Relaxed surfaces of Mg2RuO4 (P4122)

Miller indices refer to the conventional cell with roughly a = 6.1 Å, c = 8.5 Å. A slab's termination, or an adsorbate's site, needn't be the most stable one. Unless it was free, the lattice is the bulk crystal's, which may come from another functional.

A (001) slab (16 Mg, 32 O and 8 Ru atoms), relaxed in r2SCAN:
56
Lattice="8.4939 0 0 0 8.4939 0 0 0 22.8156" pbc="T T F"
Mg 2.828 7.605 6.796
O 1.123 3.367 6.887
O 2.997 5.391 6.941
O 5.117 7.551 6.883
O 7.162 0.858 7.047
O 3.152 1.078 6.982
O 5.127 2.869 7.032
Mg 3.126 3.242 7.044
O 0.896 7.193 6.975
Ru 5.251 1.021 7.148
Mg 7.278 7.367 7.13
Ru 0.985 5.218 7.162
O 7.465 5.316 7.284
Mg 8.462 2.091 7.896
Mg 4.442 6.132 8.088
O 3.284 3.042 9.04
O 3.115 7.481 8.951
O 1.218 1.049 9.084
Ru 3.172 1.053 9.067
O 5.199 1.065 9.081
Mg 5.327 3.152 9.149
O 1.012 5.386 9.089
O 7.476 7.249 9.129
Mg 0.972 7.494 9.074
O 7.38 3.158 9.209
Ru 7.455 5.217 9.235
O 5.482 5.131 9.278
Mg 2.23 4.238 10.14
Mg 6.479 0.014 10.176
O 1.235 7.613 11.04
O 3.132 1.095 11.109
Ru 3.21 7.527 11.084
Mg 1.081 1.098 11.17
O 0.953 3.186 11.237
O 5.465 3.203 11.236
Mg 5.219 5.249 11.244
O 3.23 5.494 11.189
O 5.262 7.357 11.225
O 7.531 1.21 11.276
Ru 7.42 3.2 11.252
O 7.359 5.265 11.371
Mg 0.193 6.614 12.231
Mg 4.212 2.162 12.422
O 3.213 7.429 13.033
Ru 1.002 3.23 13.171
Mg 3.029 5.377 13.187
Ru 5.228 7.527 13.15
Mg 7.37 1.01 13.273
O 0.878 1.382 13.286
O 7.397 3.175 13.337
O 2.913 3.393 13.277
O 5.141 5.554 13.342
O 5.366 0.883 13.431
O 0.865 5.194 13.438
O 7.24 7.357 13.376
Mg 7.073 5.141 13.523

A (001) slab with O2H added as an adsorbate (1 H, 16 Mg, 34 O and 8 Ru atoms, net moment 1 μB), relaxed in r2SCAN with the first 15 atoms held:
59
Lattice="8.4939 0 0 0 8.4939 0 0 0 22.8156" pbc="T T F"
Mg 2.828 7.605 6.796
O 1.123 3.367 6.887
O 2.997 5.391 6.941
O 5.117 7.551 6.883
O 7.162 0.858 7.047
O 3.152 1.078 6.982
O 5.127 2.869 7.032
Mg 3.126 3.242 7.044
O 0.896 7.193 6.975
Ru 5.251 1.021 7.148
Mg 7.278 7.367 7.13
Ru 0.985 5.218 7.162
O 7.465 5.316 7.284
Mg 8.462 2.091 7.896
Mg 4.442 6.132 8.088
O 3.277 3.025 9.049
O 3.116 7.487 8.955
O 1.214 1.035 9.091
Ru 3.163 1.037 9.055
O 5.188 1.052 9.078
Mg 5.332 3.147 9.144
O 1.017 5.376 9.09
O 7.475 7.251 9.133
Mg 0.969 7.48 9.085
O 7.38 3.147 9.206
Ru 7.454 5.212 9.231
O 5.476 5.122 9.27
Mg 2.223 4.228 10.148
Mg 6.452 8.481 10.212
O 3.134 1.016 11.11
Ru 3.222 7.498 11.127
O 1.249 7.585 11.057
Mg 1.057 1.071 11.189
O 0.953 3.159 11.234
O 5.457 3.209 11.21
Mg 5.239 5.272 11.243
O 3.209 5.522 11.201
O 5.221 7.363 11.229
O 7.528 1.196 11.286
Ru 7.41 3.174 11.252
O 7.373 5.239 11.342
Mg 0.181 6.575 12.223
Mg 4.201 2.173 12.368
O 3.226 7.369 13.124
O 5.344 0.873 13.234
Ru 0.975 3.203 13.166
O 2.891 3.362 13.236
Mg 3.036 5.333 13.236
Mg 7.338 0.963 13.33
O 0.855 1.356 13.285
O 7.379 3.157 13.34
O 5.123 5.485 13.298
O 7.2 7.308 13.296
Ru 5.2 7.488 13.278
O 0.855 5.164 13.434
Mg 7.045 5.124 13.56
O 5.289 7.549 15.221
O 6.215 0.071 15.666
H 5.592 0.783 15.867
